Relaxed structures from a DFT study of MoO2Cl2 adsorbed on bare cubic TaN(100), distorted

They can include metastable forms and reference structures, such as a clean host or a free molecule. Learned potentials proposed many of the starting structures, and made any amorphous part.

A slab (Cl2MoN48O2Ta48), relaxed in r2SCAN+rVV10 with the first 32 atoms held:
101
Lattice="12.4087 0 0 0 12.4087 0 0 0 26" pbc="T T F"
N 0 0 5
N 3.102 0 5
N 6.204 0 5
N 9.306 0 5
Ta 1.551 1.551 5
Ta 4.653 1.551 5
Ta 7.755 1.551 5
Ta 10.858 1.551 5
N 0 3.102 5
N 3.102 3.102 5
N 6.204 3.102 5
N 9.306 3.102 5
Ta 1.551 4.653 5
Ta 4.653 4.653 5
Ta 7.755 4.653 5
Ta 10.858 4.653 5
N 0 6.204 5
N 3.102 6.204 5
N 6.204 6.204 5
N 9.306 6.204 5
Ta 1.551 7.755 5
Ta 4.653 7.755 5
Ta 7.755 7.755 5
Ta 10.858 7.755 5
N 0 9.306 5
N 3.102 9.306 5
N 6.204 9.306 5
N 9.306 9.306 5
Ta 1.551 10.858 5
Ta 4.653 10.858 5
Ta 7.755 10.858 5
Ta 10.858 10.858 5
Ta 9.138 0 7.109
N 4.575 1.372 7.096
N 10.821 1.384 7.141
N 1.598 1.748 7.106
N 7.771 1.726 7.134
Ta 9.443 3.131 7.123
N 1.591 4.48 7.097
N 10.885 4.828 7.117
N 4.695 4.853 7.062
Ta 6.439 6.205 7.089
Ta 9.161 6.204 7.1
N 4.695 7.555 7.061
N 10.885 7.579 7.116
N 1.592 7.927 7.096
Ta 9.443 9.275 7.122
N 1.599 10.659 7.106
N 7.773 10.681 7.133
N 4.574 11.036 7.096
N 10.821 11.024 7.14
Ta 0.126 -0.001 7.155
Ta 2.864 0 7.158
Ta 6.284 0 7.207
Ta 3.305 3.138 7.2
Ta 6.051 3.112 7.202
Ta 12.313 3.096 7.215
N 7.77 4.497 7.192
Ta 0.18 6.204 7.197
Ta 2.959 6.203 7.189
N 7.771 7.911 7.193
Ta 3.306 9.269 7.202
Ta 6.053 9.296 7.2
Ta 12.313 9.312 7.214
Ta 4.777 1.437 9.215
Ta 7.63 1.429 9.236
Ta 1.447 1.638 9.222
Ta 10.991 1.643 9.233
Ta 10.988 4.538 9.216
Ta 1.429 4.576 9.221
Ta 1.43 7.831 9.221
Ta 10.989 7.869 9.216
Ta 1.447 10.77 9.223
Ta 10.992 10.764 9.232
Ta 4.777 10.97 9.215
Ta 7.63 10.979 9.236
Ta 4.601 4.521 9.254
N 3.063 6.204 9.345
N 6.059 6.204 9.298
N 9.408 6.204 9.264
Ta 4.599 7.887 9.254
N 3.064 0 9.357
N 9.3 -0.001 9.351
N 3.084 3.013 9.43
N 6.267 3.1 9.428
N 9.341 3.08 9.355
N 6.267 9.307 9.427
N 9.342 9.328 9.353
N 3.084 9.396 9.432
N 12.385 -0.001 9.546
N 12.397 6.204 9.531
Ta 7.765 4.746 9.589
Ta 7.765 7.661 9.589
N 0.013 3.093 9.911
N 0.013 9.314 9.91
N 6.193 -0.001 9.961
Mo 6.648 6.205 11.35
O 7.959 4.768 11.482
O 7.959 7.642 11.483
Cl 4.725 4.534 11.757
Cl 4.726 7.875 11.758

A slab (Cl2MoN48O2Ta48), relaxed in r2SCAN+rVV10 with the first 32 atoms held:
101
Lattice="12.4087 0 0 0 12.4087 0 0 0 26" pbc="T T F"
N 0 0 5
N 3.102 0 5
N 6.204 0 5
N 9.306 0 5
Ta 1.551 1.551 5
Ta 4.653 1.551 5
Ta 7.755 1.551 5
Ta 10.858 1.551 5
N 0 3.102 5
N 3.102 3.102 5
N 6.204 3.102 5
N 9.306 3.102 5
Ta 1.551 4.653 5
Ta 4.653 4.653 5
Ta 7.755 4.653 5
Ta 10.858 4.653 5
N 0 6.204 5
N 3.102 6.204 5
N 6.204 6.204 5
N 9.306 6.204 5
Ta 1.551 7.755 5
Ta 4.653 7.755 5
Ta 7.755 7.755 5
Ta 10.858 7.755 5
N 0 9.306 5
N 3.102 9.306 5
N 6.204 9.306 5
N 9.306 9.306 5
Ta 1.551 10.858 5
Ta 4.653 10.858 5
Ta 7.755 10.858 5
Ta 10.858 10.858 5
Ta 0.144 0.004 7.121
N 4.707 1.354 7.079
N 10.875 1.398 7.147
N 1.504 1.723 7.122
N 7.717 1.758 7.088
Ta 3.247 3.081 7.143
Ta 5.978 3.107 7.127
Ta 12.251 3.14 7.124
N 7.694 4.489 7.099
N 10.838 4.853 7.116
Ta 0.163 6.216 7.12
Ta 2.885 6.176 7.073
N 4.604 7.556 7.061
N 10.85 7.603 7.127
N 7.713 7.929 7.096
Ta 12.252 9.338 7.105
N 7.692 10.675 7.11
N 4.716 11.021 7.109
N 10.857 11.052 7.143
Ta 6.426 0.008 7.16
Ta 9.163 0.01 7.174
Ta 9.398 3.115 7.213
N 1.525 4.485 7.183
N 4.616 4.811 7.167
Ta 6.334 6.207 7.167
Ta 9.134 6.214 7.198
N 1.525 7.93 7.182
Ta 3.229 9.278 7.249
Ta 6.005 9.266 7.198
Ta 9.389 9.322 7.216
N 1.537 10.694 7.155
Ta 3.01 12.401 7.217
Ta 1.646 1.425 9.22
Ta 4.507 1.454 9.191
Ta 7.841 1.635 9.205
Ta 10.702 1.648 9.242
Ta 10.731 4.548 9.217
Ta 7.887 4.597 9.207
Ta 7.869 7.848 9.221
Ta 4.701 7.938 9.248
Ta 10.699 7.874 9.226
Ta 7.857 10.783 9.229
Ta 10.722 10.763 9.234
Ta 4.519 10.988 9.238
N 3.235 6.248 9.265
N 6.22 6.186 9.34
N 12.311 6.202 9.291
N 12.369 9.313 9.326
Ta 1.678 10.988 9.258
N 6.227 0.025 9.372
N 3.057 3.117 9.368
N 6.159 3.109 9.379
N 12.37 3.083 9.358
N 6.223 9.418 9.439
N 12.397 12.403 9.359
N 9.315 6.217 9.539
Ta 1.549 7.652 9.46
N 3.029 9.339 9.505
N 9.316 0.013 9.553
Ta 4.699 4.63 9.558
Ta 1.532 4.716 9.569
N 9.278 3.104 9.897
N 9.281 9.325 9.93
N 3.101 0.026 9.968
Mo 2.79 6.061 11.301
O 4.395 4.776 11.367
O 1.436 4.662 11.468
Cl 4.626 7.825 11.753
Cl 1.123 7.752 11.883

A slab (Cl2MoN48O2Ta48), relaxed in r2SCAN+rVV10 with the first 32 atoms held:
101
Lattice="12.4087 0 0 0 12.4087 0 0 0 26" pbc="T T F"
N 0 0 5
N 3.102 0 5
N 6.204 0 5
N 9.306 0 5
Ta 1.551 1.551 5
Ta 4.653 1.551 5
Ta 7.755 1.551 5
Ta 10.858 1.551 5
N 0 3.102 5
N 3.102 3.102 5
N 6.204 3.102 5
N 9.306 3.102 5
Ta 1.551 4.653 5
Ta 4.653 4.653 5
Ta 7.755 4.653 5
Ta 10.858 4.653 5
N 0 6.204 5
N 3.102 6.204 5
N 6.204 6.204 5
N 9.306 6.204 5
Ta 1.551 7.755 5
Ta 4.653 7.755 5
Ta 7.755 7.755 5
Ta 10.858 7.755 5
N 0 9.306 5
N 3.102 9.306 5
N 6.204 9.306 5
N 9.306 9.306 5
Ta 1.551 10.858 5
Ta 4.653 10.858 5
Ta 7.755 10.858 5
Ta 10.858 10.858 5
Ta 9.156 0.011 7.114
N 4.664 1.343 7.103
N 10.886 1.383 7.063
N 1.541 1.749 7.059
Ta 3.304 3.083 7.127
N 1.583 4.452 7.091
N 7.742 4.483 7.095
N 4.64 4.84 7.106
N 10.842 4.831 7.14
Ta 2.909 6.202 7.139
Ta 9.152 6.178 7.127
N 4.641 7.544 7.104
N 10.858 7.581 7.14
N 1.593 7.931 7.111
N 7.787 7.93 7.134
Ta 3.303 9.294 7.132
Ta 9.485 9.303 7.105
N 1.615 10.664 7.114
N 7.776 10.669 7.12
N 4.63 11.038 7.116
N 10.87 11.027 7.13
Ta 2.931 0.007 7.175
N 7.75 1.7 7.158
Ta 6.076 3.088 7.216
Ta 9.473 3.1 7.169
Ta 12.214 3.123 7.172
Ta 0.127 6.189 7.232
Ta 6.063 9.297 7.201
Ta 12.323 9.301 7.231
Ta 0.161 12.403 7.191
Ta 6.353 6.194 7.267
Ta 6.351 12.406 7.258
Ta 1.571 1.446 9.161
Ta 4.708 1.54 9.197
Ta 1.462 4.718 9.173
Ta 4.707 4.652 9.191
Ta 7.639 7.699 9.223
Ta 1.442 7.794 9.22
Ta 4.688 7.809 9.19
Ta 10.963 7.866 9.237
Ta 1.467 10.779 9.217
Ta 10.991 10.752 9.229
Ta 4.727 10.904 9.215
Ta 7.683 10.966 9.208
N 9.162 3.193 9.297
N 9.32 6.237 9.317
N 9.347 12.359 9.307
Ta 10.871 1.613 9.416
N 0.157 3.07 9.42
N 3.139 3.108 9.379
Ta 7.617 4.822 9.38
N 3.059 6.223 9.394
N 3.118 9.316 9.427
N 9.317 9.313 9.354
N 12.397 0.001 9.511
Ta 7.67 1.489 9.499
N 6.201 3.101 9.471
Ta 10.918 4.564 9.52
N 3.087 12.361 9.47
N 12.359 6.217 9.57
N 6.04 6.289 9.601
N 6.229 9.332 9.577
N 6.134 12.395 9.709
N 0.04 9.302 9.861
O 8.128 1.668 11.335
Mo 9.826 2.611 11.402
O 10.672 4.369 11.374
Cl 7.602 4.908 11.78
Cl 10.664 1.786 13.357

A slab (Cl2MoN48O2Ta48), relaxed in rev-vdW-DF2 with the first 32 atoms held:
101
Lattice="12.4534 0 0 0 12.4534 0 0 0 26.0936" pbc="T T F"
N 0 0 5.018
N 3.113 0 5.018
N 6.226 0 5.018
N 9.339 0 5.018
Ta 1.557 1.557 5.018
Ta 4.67 1.557 5.018
Ta 7.783 1.557 5.018
Ta 10.897 1.557 5.018
N 0 3.113 5.018
N 3.113 3.113 5.018
N 6.226 3.113 5.018
N 9.339 3.113 5.018
Ta 1.557 4.67 5.018
Ta 4.67 4.67 5.018
Ta 7.783 4.67 5.018
Ta 10.897 4.67 5.018
N 0 6.226 5.018
N 3.113 6.226 5.018
N 6.226 6.226 5.018
N 9.339 6.226 5.018
Ta 1.557 7.783 5.018
Ta 4.67 7.783 5.018
Ta 7.783 7.783 5.018
Ta 10.897 7.783 5.018
N 0 9.339 5.018
N 3.113 9.339 5.018
N 6.226 9.339 5.018
N 9.339 9.339 5.018
Ta 1.557 10.897 5.018
Ta 4.67 10.897 5.018
Ta 7.783 10.897 5.018
Ta 10.897 10.897 5.018
N 4.629 1.384 7.137
N 1.586 1.744 7.149
N 1.585 4.498 7.143
N 10.909 4.837 7.142
N 4.692 4.855 7.105
Ta 6.43 6.227 7.127
Ta 9.187 6.226 7.135
N 4.692 7.598 7.104
N 10.909 7.615 7.141
N 1.586 7.953 7.141
N 1.587 10.707 7.149
N 4.628 11.069 7.137
Ta 0.123 -0.001 7.197
Ta 2.912 0 7.18
Ta 6.323 0 7.242
Ta 9.193 0 7.158
N 10.876 1.392 7.163
N 7.79 1.721 7.159
Ta 3.298 3.131 7.215
Ta 6.088 3.134 7.231
Ta 9.472 3.125 7.165
Ta 12.349 3.11 7.244
N 7.799 4.517 7.208
Ta 0.155 6.226 7.224
Ta 2.976 6.225 7.209
N 7.8 7.935 7.209
Ta 3.299 9.32 7.216
Ta 6.09 9.319 7.229
Ta 9.472 9.327 7.164
Ta 12.349 9.343 7.243
N 7.792 10.73 7.158
N 10.876 11.061 7.162
Ta 10.998 4.572 9.248
Ta 10.999 7.88 9.248
Ta 4.763 1.477 9.252
Ta 7.694 1.457 9.268
Ta 1.482 1.602 9.264
Ta 11.008 1.61 9.268
Ta 4.618 4.545 9.309
Ta 1.454 4.628 9.262
N 6.078 6.226 9.345
N 9.431 6.226 9.318
Ta 1.455 7.823 9.262
Ta 4.616 7.908 9.309
Ta 11.009 10.842 9.267
Ta 1.482 10.851 9.265
Ta 4.763 10.975 9.252
Ta 7.694 10.996 9.268
N 3.076 0 9.435
N 9.356 -0.001 9.423
N 9.36 3.092 9.403
N 3.064 6.226 9.404
N 9.361 9.361 9.401
N 3.092 3.035 9.47
N 6.282 3.101 9.472
N 3.092 9.417 9.472
N 6.282 9.351 9.47
N 12.445 -0.001 9.615
Ta 7.781 4.747 9.594
N 12.437 6.226 9.58
Ta 7.781 7.705 9.594
N 0.022 3.1 9.81
N 0.022 9.352 9.809
N 6.21 -0.001 9.852
Mo 6.661 6.227 11.385
O 7.952 4.785 11.517
O 7.952 7.669 11.518
Cl 4.737 4.557 11.812
Cl 4.738 7.897 11.813

A slab (Cl2MoN48O2Ta48), relaxed in vdW-DF2 with the first 32 atoms held:
101
Lattice="12.7711 0 0 0 12.7711 0 0 0 26.7592" pbc="T T F"
N 0 0 5.146
N 3.193 0 5.146
N 6.385 0 5.146
N 9.578 0 5.146
Ta 1.596 1.596 5.146
Ta 4.789 1.596 5.146
Ta 7.981 1.596 5.146
Ta 11.175 1.596 5.146
N 0 3.193 5.146
N 3.193 3.193 5.146
N 6.385 3.193 5.146
N 9.578 3.193 5.146
Ta 1.596 4.789 5.146
Ta 4.789 4.789 5.146
Ta 7.981 4.789 5.146
Ta 11.175 4.789 5.146
N 0 6.385 5.146
N 3.193 6.385 5.146
N 6.385 6.385 5.146
N 9.578 6.385 5.146
Ta 1.596 7.981 5.146
Ta 4.789 7.981 5.146
Ta 7.981 7.981 5.146
Ta 11.175 7.981 5.146
N 0 9.578 5.146
N 3.193 9.578 5.146
N 6.385 9.578 5.146
N 9.578 9.578 5.146
Ta 1.596 11.175 5.146
Ta 4.789 11.175 5.146
Ta 7.981 11.175 5.146
Ta 11.175 11.175 5.146
Ta 9.399 0 7.318
N 4.696 1.412 7.311
N 1.657 1.791 7.334
Ta 9.689 3.25 7.333
N 1.662 4.619 7.321
N 4.848 4.996 7.269
N 11.209 4.963 7.348
Ta 6.639 6.386 7.292
Ta 9.441 6.385 7.32
N 4.848 7.775 7.268
N 11.209 7.806 7.347
N 1.663 8.15 7.32
Ta 9.689 9.519 7.332
N 1.658 10.978 7.334
N 4.695 11.359 7.311
Ta 0.121 -0.001 7.373
Ta 2.929 0 7.364
Ta 6.457 0 7.448
N 11.117 1.445 7.375
N 8.008 1.779 7.372
Ta 3.419 3.233 7.413
Ta 6.223 3.196 7.421
N 7.985 4.642 7.406
Ta 0.191 6.385 7.403
Ta 3.05 6.384 7.402
N 7.986 8.128 7.407
Ta 3.42 9.536 7.415
Ta 6.224 9.575 7.419
N 8.01 10.99 7.371
N 11.117 11.325 7.373
Ta 12.696 3.186 7.467
Ta 12.696 9.584 7.466
Ta 4.932 1.457 9.512
Ta 7.831 1.454 9.541
Ta 1.47 1.724 9.537
Ta 11.33 1.728 9.547
Ta 4.741 4.638 9.537
Ta 1.438 4.695 9.532
Ta 11.331 4.654 9.527
N 9.641 6.385 9.518
Ta 1.439 8.075 9.532
Ta 4.739 8.132 9.537
Ta 11.332 8.115 9.527
Ta 1.47 11.047 9.537
Ta 11.332 11.041 9.546
Ta 4.932 11.312 9.512
Ta 7.831 11.317 9.541
N 3.169 0 9.577
N 9.527 -0.001 9.598
N 9.644 3.19 9.622
N 3.179 6.385 9.569
N 6.274 6.385 9.589
N 9.645 9.581 9.62
N 3.17 3.117 9.679
N 6.47 3.208 9.693
N 6.47 9.561 9.692
N 3.17 9.654 9.681
N 12.738 -0.001 9.778
N 12.759 6.385 9.795
Ta 8.012 4.884 9.982
Ta 8.012 7.886 9.982
N 6.371 -0.001 10.293
N 0.011 3.187 10.281
N 0.011 9.582 10.28
Mo 6.84 6.386 11.752
O 8.219 4.898 11.884
O 8.219 7.873 11.885
Cl 4.853 4.662 12.104
Cl 4.854 8.109 12.105
